Relaxed structures: Cmc21 BaMgF4(010) on Pm-3m BaSnO3(110)

1 cell of BaMgF4(010) on 1 of BaSnO3(110), with [100] along [001]; the film is strained by +1.1% and +0.4% in the plane and −0.4% along its normal. The learned potential PET-MAD placed the film on the substrate, for up to three pairs of terminations. DFT then relaxed up to 6 Å on each side of the interface, with the rest of the substrate held and the rest of the film rigid, and the same atoms of each slab alone.

The interface (13 Ba, 24 F, 6 Mg, 21 O and 7 Sn atoms), relaxed in r2SCAN+rVV10:
71
Lattice="4.1233 0 0 0 5.8312 0 0 0 56" pbc="T T F"
O 2.063 4.471 7.31
Ba 0.001 5.684 8.319
O 0.001 2.621 8.462
Sn 2.063 2.974 8.559
O 2.062 1.304 9.758
O 2.058 4.23 10.131
O 4.123 0.017 11.389
Ba 4.121 2.889 11.44
Sn 2.061 5.826 11.394
O 2.062 1.458 12.862
O 2.062 4.373 12.862
Ba 0 0 14.32
O 0 2.916 14.32
Sn 2.062 2.916 14.32
O 2.062 1.458 15.778
O 2.062 4.373 15.778
O 0 0 17.236
Sn 2.062 0 17.236
Ba 0 2.916 17.236
O 2.062 1.458 18.694
O 2.062 4.373 18.694
Ba 0 0 20.151
O 0 2.916 20.151
Sn 2.062 2.916 20.151
O 2.062 1.458 21.609
O 2.062 4.373 21.609
O 0.001 0.023 23.05
Ba 4.123 2.897 23.024
Sn 2.062 5.826 23.082
O 2.062 4.242 24.35
O 2.063 1.278 24.727
O 0.001 2.692 25.907
Sn 2.062 2.954 25.875
Ba 0.001 5.719 26.223
O 2.063 4.362 27.211
F 0.005 0.133 28.833
F 0.006 2.89 29.313
Ba 2.067 4.352 29.775
Mg 0.006 1.314 30.387
F 2.068 1.271 30.546
F 0.007 5.404 31.393
F 0.007 2.46 31.999
F 2.069 4.181 32.829
Mg 0.007 4.223 32.946
Ba 2.068 1.494 33.764
F 0.007 5.751 34.117
F 0.008 3.043 34.498
F 2.071 0.127 36.01
F 2.069 2.834 36.391
Ba 0.009 4.41 36.735
Mg 2.071 1.303 37.561
F 0.009 1.265 37.69
F 2.07 5.367 38.482
F 2.071 2.451 39.119
F 0.008 4.181 39.909
Mg 2.07 4.219 40.039
Ba 0.008 1.494 40.864
F 2.069 5.751 41.209
F 2.07 3.043 41.59
F 0.009 0.127 43.102
F 0.007 2.834 43.483
Ba 2.07 4.41 43.827
Mg 0.01 1.305 44.655
F 2.071 1.267 44.806
F 0.007 5.383 45.607
F 0.009 2.514 46.174
F 2.069 4.215 47.063
Mg 0.009 4.261 47.242
Ba 2.067 1.529 47.821
F 0.007 0.045 48.28
F 0.007 2.963 48.681

The strained slab of Cmc21 BaMgF4(010) alone (6 Ba, 24 F and 6 Mg atoms), relaxed in r2SCAN+rVV10:
36
Lattice="4.1233 0 0 0 5.8312 0 0 0 33.6" pbc="T T F"
F 0.01 0.024 6.92
F 0.01 2.942 7.301
Ba 2.069 4.421 7.783
Mg 0.01 1.333 8.349
F 2.071 1.289 8.532
F 0.009 5.43 9.431
F 0.009 2.469 9.979
F 2.072 4.175 10.789
Mg 0.01 4.216 10.947
Ba 2.07 1.485 11.748
F 0.01 5.745 12.116
F 0.011 3.037 12.496
F 2.073 0.121 14.008
F 2.071 2.828 14.389
Ba 0.011 4.403 14.733
Mg 2.073 1.297 15.559
F 0.011 1.258 15.688
F 2.072 5.361 16.48
F 2.074 2.445 17.118
F 0.011 4.175 17.907
Mg 2.072 4.212 18.037
Ba 0.011 1.487 18.863
F 2.071 5.745 19.207
F 2.072 3.037 19.588
F 0.011 0.121 21.1
F 0.01 2.828 21.481
Ba 2.073 4.403 21.825
Mg 0.013 1.299 22.653
F 2.074 1.26 22.804
F 0.01 5.376 23.605
F 0.011 2.507 24.173
F 2.072 4.209 25.062
Mg 0.011 4.254 25.24
Ba 2.069 1.523 25.82
F 0.01 0.039 26.278
F 0.01 2.957 26.68
